Relaxed structures from a DFT study of Mg on Ga's site at the As core of the Lomer edge dislocation in GaAs (F-43m)

They can include metastable forms and reference structures, such as a clean host or a free molecule. Learned potentials proposed many of the starting structures, and made any amorphous part.

The defect in the dipole's cell (As280Ga279Mg, charge -1), relaxed in r2SCAN:
560
Lattice="19.9079 -20.1493 -2.0116 19.9108 20.1493 1.9971 0 0 16.0337" pbc="T T T"
Ga 19.955 -17.997 -0.007
As 22.05 -16.56 -0.008
As 18.1 -16.48 0.004
Ga 24.435 -12.283 -0.009
Ga 20.446 -12.243 -0.006
Ga 16.546 -12.143 -0.006
Ga 12.63 -11.98 -0.007
As 26.514 -10.886 -0.01
As 18.533 -10.752 -0.006
As 22.459 -10.808 -0.008
As 10.614 -10.672 -0.004
As 14.638 -10.678 -0.006
Ga 8.628 -6.673 -0.003
Ga 12.597 -6.674 -0.006
Ga 16.5 -6.563 -0.006
Ga 20.374 -6.474 -0.008
Ga 24.39 -6.464 -0.01
Ga 28.484 -6.377 -0.011
Ga 32.577 -6.381 -0.012
As 10.613 -5.362 -0.004
As 6.722 -5.222 -0.003
As 14.504 -5.224 -0.005
As 18.359 -5.037 -0.008
As 22.325 -5.027 -0.009
As 26.368 -4.974 -0.01
As 34.678 -4.973 -0.012
As 30.529 -4.858 -0.011
Ga 9.399 -1.239 -0.005
Ga 11.833 -1.24 -0.004
Ga 5.555 -0.821 -0.002
Ga 15.68 -0.823 -0.007
Ga 1.552 -0.739 -0.001
Ga 19.697 -0.742 -0.008
Ga 23.738 -0.695 -0.009
Mg 33.343 -0.664 -0.015
Ga 37.333 -0.659 -0.013
Ga 27.853 -0.611 -0.01
Ga 32.245 2.674 1.937
As 19.542 -19.402 1.993
Ga 18.302 -15.081 2.006
Ga 22.259 -15.139 1.997
As 20.337 -13.661 2.001
As 24.348 -13.737 1.995
As 16.472 -13.519 1.999
Ga 18.533 -9.359 1.998
Ga 22.46 -9.363 1.996
Ga 26.505 -9.396 1.994
Ga 10.614 -9.33 2
Ga 14.627 -9.332 1.998
As 8.603 -8.015 2.001
As 12.623 -8.015 1.999
As 16.579 -7.932 1.998
As 20.474 -7.898 1.996
As 24.47 -7.927 1.994
As 28.513 -7.882 1.993
Ga 10.613 -4.029 2
Ga 6.839 -3.861 2.001
Ga 14.388 -3.863 1.999
Ga 18.166 -3.624 1.996
Ga 22.141 -3.593 1.995
Ga 26.244 -3.512 1.992
Ga 34.774 -3.538 2.023
Ga 30.569 -3.392 2.027
As 8.789 -2.512 1.999
As 12.439 -2.514 2
As 5.113 -2.214 2.001
As 16.113 -2.215 1.997
As 20.055 -2.148 1.996
As 24.069 -2.118 1.994
As 36.959 -2.113 1.98
As 28.25 -2.029 1.993
Ga 8.183 1.909 2.002
Ga 13.05 1.908 1.998
Ga 4.056 2.1 2.004
Ga 17.182 2.096 1.997
Ga 21.195 2.145 1.995
Ga 25.133 2.205 1.993
Ga 35.967 2.241 1.983
Ga 28.784 2.705 2.002
As 10.617 3.103 2
As 6.243 3.467 2.002
As 14.994 3.463 1.998
As 19.099 3.582 1.997
As 23.07 3.637 1.996
As 26.76 3.947 2
As 34.276 3.927 1.99
As 30.527 4.29 2.002
Ga 8.602 7.716 2.001
Ga 12.634 7.715 2
Ga 16.709 7.863 1.998
Ga 20.701 7.899 1.997
Ga 24.593 8.011 1.995
Ga 28.508 8.173 1.994
As 10.617 9.238 2
As 14.63 9.26 1.999
As 18.687 9.334 1.998
As 22.606 9.398 1.996
As 26.5 9.474 1.995
Ga 24.636 13.589 1.995
Ga 16.747 13.686 1.998
Ga 20.76 13.679 1.997
As 18.809 15.125 1.997
As 22.777 15.113 1.996
As 32.774 -2.087 2.051
Ga 19.938 -18.004 3.998
As 22.037 -16.565 3.999
As 18.065 -16.51 3.999
Ga 24.433 -12.284 4
Ga 20.444 -12.244 4.004
Ga 16.543 -12.143 4.001
Ga 12.631 -11.976 4.004
As 26.512 -10.888 3.998
As 18.531 -10.753 4.002
As 22.457 -10.808 4.001
As 10.614 -10.67 4.005
As 14.639 -10.675 4.004
Ga 8.629 -6.673 4.005
Ga 12.597 -6.673 4.003
Ga 16.5 -6.562 4.002
Ga 20.373 -6.474 4
Ga 24.386 -6.466 3.998
Ga 28.468 -6.395 4.006
Ga 32.578 -6.395 4.004
As 10.613 -5.361 4.004
As 6.723 -5.222 4.005
As 14.504 -5.223 4.003
As 18.358 -5.036 4.001
As 22.324 -5.027 3.999
As 26.364 -4.976 3.996
As 34.697 -5.006 4.013
As 30.512 -4.891 4.014
Ga 9.396 -1.238 4.004
Ga 11.831 -1.239 4.004
Ga 5.545 -0.822 4.006
Ga 15.68 -0.823 4.001
Ga 1.526 -0.74 4.004
Ga 19.698 -0.742 4
Ga 23.739 -0.698 3.997
Ga 33.19 -0.662 3.998
Ga 37.297 -0.696 3.984
Ga 27.836 -0.623 3.99
As 7.745 0.527 4.005
As 13.482 0.527 4.002
As 3.67 0.695 4.006
As 17.558 0.693 4
As 21.592 0.744 3.999
As 25.631 0.818 3.997
As 35.41 0.824 3.976
As 29.289 1.349 3.993
As 31.777 1.347 3.977
Ga 10.617 4.63 4.004
Ga 6.403 4.909 4.006
Ga 14.832 4.906 4.003
Ga 18.885 5.006 4.001
Ga 22.852 5.053 4
Ga 26.675 5.314 4.003
Ga 34.366 5.3 3.988
Ga 30.525 5.585 4.001
As 8.583 6.21 4.005
As 12.652 6.208 4.003
As 16.795 6.408 4.002
As 20.814 6.475 4.001
As 24.66 6.637 4.002
As 28.513 6.844 4.002
As 32.536 6.842 3.999
Ga 10.618 10.743 4.006
Ga 14.639 10.751 4.004
Ga 18.682 10.781 4.001
Ga 22.605 10.793 4
Ga 26.51 10.819 3.999
As 16.674 12.216 4.002
As 24.559 12.22 3.999
As 12.629 12.265 4.004
As 20.664 12.252 4
Ga 22.969 16.527 4
Ga 18.983 16.564 3.999
As 21.081 18.003 3.998
As 19.542 -19.403 6.005
Ga 18.286 -15.099 6.005
Ga 22.252 -15.143 6.004
As 20.325 -13.672 6.004
As 24.343 -13.74 6.002
As 16.473 -13.518 6.006
Ga 18.532 -9.359 6.006
Ga 22.46 -9.362 6.003
Ga 26.5 -9.402 6.005
Ga 10.614 -9.328 6.008
Ga 14.628 -9.329 6.007
As 8.603 -8.013 6.009
As 12.624 -8.014 6.007
As 16.58 -7.93 6.007
As 20.473 -7.898 6.004
As 24.469 -7.928 6.002
As 28.508 -7.892 6.006
Ga 10.613 -4.029 6.008
Ga 6.839 -3.861 6.009
Ga 14.387 -3.862 6.008
Ga 18.165 -3.624 6.005
Ga 22.139 -3.595 6.003
Ga 26.233 -3.521 6.001
Ga 34.82 -3.529 6.002
Ga 30.532 -3.377 6.004
As 8.789 -2.512 6.008
As 12.438 -2.513 6.009
As 5.113 -2.214 6.011
As 16.113 -2.214 6.006
As 20.054 -2.148 6.005
As 24.067 -2.118 6.003
As 36.978 -2.116 5.995
As 28.233 -2.025 6
As 32.82 -2.032 6.019
Ga 8.178 1.907 6.01
Ga 13.05 1.908 6.006
Ga 4.045 2.097 6.011
Ga 17.183 2.096 6.005
Ga 21.198 2.144 6.004
Ga 25.136 2.203 6.002
Ga 35.912 2.196 5.985
Ga 28.797 2.681 5.998
Ga 32.259 2.674 5.988
As 10.615 3.102 6.008
As 6.236 3.465 6.009
As 14.995 3.463 6.006
As 19.101 3.581 6.005
As 23.073 3.636 6.004
As 26.773 3.934 6.002
As 34.279 3.933 5.998
As 30.529 4.278 6
Ga 8.601 7.714 6.01
Ga 12.634 7.712 6.008
Ga 16.71 7.861 6.007
Ga 20.702 7.898 6.005
Ga 24.593 8.012 6.005
Ga 28.508 8.175 6.005
As 10.617 9.235 6.009
As 14.63 9.257 6.007
As 18.687 9.333 6.005
As 22.606 9.399 6.005
As 26.5 9.475 6.005
Ga 24.637 13.59 6.003
Ga 16.765 13.665 6.015
Ga 20.764 13.678 6.004
As 18.813 15.123 6.003
As 22.779 15.114 6.004
Ga 19.938 -18.004 8.012
As 22.037 -16.565 8.009
As 18.065 -16.51 8.01
Ga 24.43 -12.288 8.006
Ga 20.443 -12.244 8.005
Ga 16.543 -12.143 8.011
Ga 12.631 -11.976 8.01
As 26.509 -10.894 8.006
As 18.531 -10.753 8.009
As 22.456 -10.809 8.005
As 10.615 -10.671 8.011
As 14.639 -10.675 8.01
Ga 8.629 -6.672 8.014
Ga 12.597 -6.673 8.012
Ga 16.5 -6.562 8.011
Ga 20.373 -6.474 8.008
Ga 24.385 -6.468 8.007
Ga 28.47 -6.39 8.006
Ga 32.581 -6.391 8.005
As 10.613 -5.361 8.013
As 6.723 -5.222 8.014
As 14.504 -5.223 8.012
As 18.358 -5.036 8.01
As 22.324 -5.027 8.008
As 26.364 -4.977 8.007
As 34.69 -4.986 8.005
As 30.523 -4.871 8.006
Ga 9.395 -1.237 8.012
Ga 11.831 -1.238 8.013
Ga 5.544 -0.822 8.015
Ga 15.681 -0.823 8.01
Ga 1.526 -0.742 8.016
Ga 19.698 -0.743 8.009
Ga 23.738 -0.699 8.008
Ga 37.306 -0.701 8.003
Ga 27.833 -0.625 8.007
Ga 33.224 -0.627 8.004
As 7.744 0.527 8.014
As 13.482 0.527 8.011
As 3.668 0.694 8.016
As 17.558 0.693 8.009
As 21.593 0.744 8.008
As 25.631 0.817 8.008
As 35.419 0.821 8.003
As 29.286 1.347 8.006
As 31.772 1.348 8.005
Ga 10.615 4.628 8.012
Ga 6.399 4.907 8.014
Ga 14.832 4.904 8.011
Ga 18.887 5.004 8.009
Ga 22.855 5.051 8.008
Ga 26.682 5.306 8.006
Ga 34.37 5.301 8.004
Ga 30.529 5.575 8.005
As 8.58 6.207 8.012
As 12.652 6.205 8.011
As 16.797 6.405 8.01
As 20.816 6.473 8.008
As 24.666 6.632 8.007
As 28.518 6.838 8.006
As 32.536 6.839 8.004
Ga 10.616 10.735 8.015
Ga 14.642 10.744 8.014
Ga 18.688 10.774 8.013
Ga 22.606 10.794 8.008
Ga 26.51 10.822 8.007
As 16.679 12.205 8.016
As 24.558 12.221 8.007
As 12.629 12.255 8.016
As 20.664 12.251 8.009
Ga 22.97 16.527 8.009
Ga 18.997 16.555 8.009
As 21.082 18.003 8.007
As 19.542 -19.402 10.017
Ga 18.301 -15.081 10.004
Ga 22.258 -15.14 10.011
As 20.336 -13.661 10.008
As 24.347 -13.738 10.011
As 16.472 -13.519 10.014
Ga 18.532 -9.359 10.014
Ga 22.459 -9.364 10.011
Ga 26.5 -9.403 10.007
Ga 10.614 -9.331 10.017
Ga 14.627 -9.332 10.016
As 8.604 -8.015 10.017
As 12.623 -8.015 10.016
As 16.579 -7.932 10.015
As 20.473 -7.898 10.013
As 24.469 -7.929 10.011
As 28.507 -7.893 10.006
Ga 10.613 -4.029 10.017
Ga 6.839 -3.86 10.018
Ga 14.387 -3.862 10.016
Ga 18.165 -3.624 10.014
Ga 22.139 -3.595 10.013
Ga 26.233 -3.521 10.012
Ga 34.82 -3.529 10.008
Ga 30.532 -3.377 10.008
As 8.789 -2.512 10.017
As 12.438 -2.513 10.017
As 5.113 -2.214 10.02
As 16.113 -2.215 10.014
As 20.054 -2.148 10.014
As 24.067 -2.118 10.013
As 36.978 -2.116 10.012
As 28.233 -2.025 10.013
As 32.819 -2.032 9.989
Ga 8.177 1.907 10.018
Ga 13.05 1.907 10.015
Ga 4.045 2.097 10.021
Ga 17.183 2.096 10.014
Ga 21.198 2.144 10.013
Ga 25.136 2.203 10.014
Ga 35.912 2.196 10.021
Ga 28.797 2.681 10.013
Ga 32.26 2.674 10.022
As 10.615 3.102 10.017
As 6.235 3.465 10.018
As 14.995 3.462 10.015
As 19.101 3.581 10.014
As 23.073 3.636 10.013
As 26.773 3.934 10.01
As 34.279 3.933 10.011
As 30.529 4.279 10.01
Ga 8.599 7.71 10.017
Ga 12.634 7.708 10.016
Ga 16.712 7.857 10.015
Ga 20.705 7.894 10.013
Ga 24.594 8.012 10.009
Ga 28.509 8.175 10.008
As 10.616 9.229 10.017
As 14.631 9.252 10.016
As 18.691 9.326 10.014
As 22.607 9.398 10.011
As 26.5 9.475 10.009
Ga 24.637 13.59 10.012
Ga 16.76 13.673 10.015
Ga 20.765 13.675 10.014
As 18.814 15.122 10.014
As 22.778 15.114 10.013
Ga 19.955 -17.997 12.017
As 22.05 -16.56 12.016
As 18.1 -16.479 12.006
Ga 24.434 -12.284 12.015
Ga 20.445 -12.243 12.015
Ga 16.546 -12.143 12.018
Ga 12.63 -11.98 12.022
As 26.513 -10.888 12.015
As 18.533 -10.752 12.018
As 22.459 -10.808 12.015
As 10.614 -10.672 12.021
As 14.638 -10.678 12.019
Ga 8.629 -6.673 12.022
Ga 12.597 -6.674 12.02
Ga 16.5 -6.563 12.019
Ga 20.373 -6.474 12.017
Ga 24.386 -6.466 12.015
Ga 28.468 -6.395 12.005
Ga 32.578 -6.395 12.006
As 10.613 -5.362 12.021
As 6.723 -5.223 12.022
As 14.504 -5.224 12.02
As 18.358 -5.037 12.018
As 22.324 -5.027 12.017
As 26.364 -4.977 12.017
As 34.697 -5.007 11.997
As 30.512 -4.892 11.997
Ga 9.396 -1.238 12.021
Ga 11.831 -1.239 12.021
Ga 5.545 -0.822 12.024
Ga 15.68 -0.823 12.019
Ga 1.526 -0.74 12.028
Ga 19.698 -0.742 12.018
Ga 23.739 -0.698 12.018
Ga 33.189 -0.664 12.01
Ga 37.297 -0.696 12.023
Ga 27.836 -0.623 12.024
As 7.745 0.527 12.023
As 13.482 0.527 12.02
As 3.67 0.695 12.026
As 17.558 0.693 12.018
As 21.592 0.744 12.018
As 25.631 0.818 12.019
As 35.41 0.825 12.03
As 29.289 1.35 12.018
As 31.776 1.347 12.032
Ga 10.617 4.628 12.021
Ga 6.402 4.908 12.022
Ga 14.832 4.905 12.02
Ga 18.886 5.005 12.018
Ga 22.853 5.052 12.018
Ga 26.676 5.314 12.01
Ga 34.366 5.299 12.021
Ga 30.525 5.585 12.009
As 8.582 6.207 12.021
As 12.652 6.205 12.021
As 16.796 6.406 12.02
As 20.815 6.474 12.018
As 24.661 6.637 12.013
As 28.513 6.843 12.011
As 32.537 6.842 12.011
Ga 10.616 10.735 12.019
Ga 14.642 10.744 12.018
Ga 18.688 10.774 12.016
Ga 22.607 10.792 12.016
Ga 26.511 10.819 12.015
As 16.68 12.204 12.014
As 24.559 12.219 12.015
As 12.629 12.255 12.017
As 20.665 12.25 12.018
Ga 22.97 16.527 12.018
Ga 18.997 16.555 12.021
As 21.082 18.003 12.019
As 19.582 -19.398 14.022
Ga 18.302 -15.08 14.022
Ga 22.262 -15.138 14.021
As 20.338 -13.661 14.021
As 24.35 -13.736 14.02
As 16.475 -13.516 14.023
Ga 18.533 -9.36 14.023
Ga 22.461 -9.363 14.02
Ga 26.505 -9.396 14.019
Ga 10.613 -9.331 14.025
Ga 14.627 -9.333 14.023
As 8.603 -8.015 14.026
As 12.623 -8.016 14.024
As 16.58 -7.932 14.023
As 20.474 -7.898 14.021
As 24.47 -7.927 14.02
As 28.513 -7.881 14.019
Ga 10.613 -4.029 14.025
Ga 6.839 -3.861 14.026
Ga 14.388 -3.863 14.024
Ga 18.166 -3.624 14.022
Ga 22.141 -3.594 14.021
Ga 26.243 -3.512 14.021
Ga 34.772 -3.538 13.986
Ga 30.567 -3.392 13.984
As 8.789 -2.512 14.025
As 12.439 -2.514 14.025
As 5.113 -2.214 14.029
As 16.113 -2.215 14.023
As 20.054 -2.148 14.022
As 24.069 -2.118 14.022
As 32.771 -2.089 13.956
As 36.959 -2.112 14.026
As 28.248 -2.029 14.02
Ga 8.183 1.909 14.026
Ga 13.05 1.908 14.024
Ga 4.056 2.1 14.028
Ga 17.182 2.096 14.022
Ga 21.195 2.145 14.022
Ga 25.133 2.205 14.024
Ga 35.968 2.241 14.023
Ga 28.785 2.705 14.01
As 10.617 3.102 14.025
As 6.243 3.467 14.027
As 14.994 3.463 14.024
As 19.099 3.582 14.023
As 23.07 3.637 14.022
As 26.76 3.947 14.014
As 34.276 3.927 14.019
As 30.528 4.291 14.009
Ga 8.601 7.714 14.025
Ga 12.634 7.712 14.024
Ga 16.71 7.861 14.023
Ga 20.701 7.898 14.022
Ga 24.593 8.011 14.019
Ga 28.509 8.173 14.018
As 10.617 9.235 14.025
As 14.63 9.257 14.024
As 18.687 9.333 14.024
As 22.606 9.398 14.02
As 26.5 9.474 14.019
Ga 24.638 13.589 14.02
Ga 16.764 13.665 14.015
Ga 20.764 13.677 14.023
As 18.813 15.123 14.025
As 22.779 15.113 14.021
Ga 32.244 2.673 14.073
As 7.753 0.528 16.031
As 13.482 0.527 16.028
As 3.687 0.698 16.033
As 17.557 0.693 16.026
As 21.59 0.745 16.025
As 25.63 0.817 16.025
As 35.517 0.914 16.02
As 31.71 1.306 16.022
As 29.257 1.392 16.022
Ga 10.618 4.63 16.03
Ga 6.405 4.91 16.031
Ga 14.832 4.907 16.028
Ga 18.885 5.006 16.026
Ga 22.851 5.053 16.026
Ga 26.677 5.312 16.023
Ga 34.373 5.299 16.021
Ga 30.523 5.576 16.023
As 8.584 6.21 16.03
As 12.652 6.208 16.029
As 16.795 6.408 16.028
As 20.813 6.475 16.026
As 24.661 6.635 16.024
As 28.515 6.841 16.023
As 32.536 6.835 16.021
Ga 10.618 10.743 16.028
Ga 14.639 10.751 16.027
Ga 18.682 10.781 16.028
Ga 22.605 10.793 16.025
Ga 26.51 10.819 16.024
As 16.674 12.216 16.029
As 24.559 12.219 16.024
As 12.629 12.265 16.029
As 20.664 12.251 16.027
Ga 22.969 16.527 16.025
Ga 18.982 16.564 16.029
As 21.08 18.003 16.028
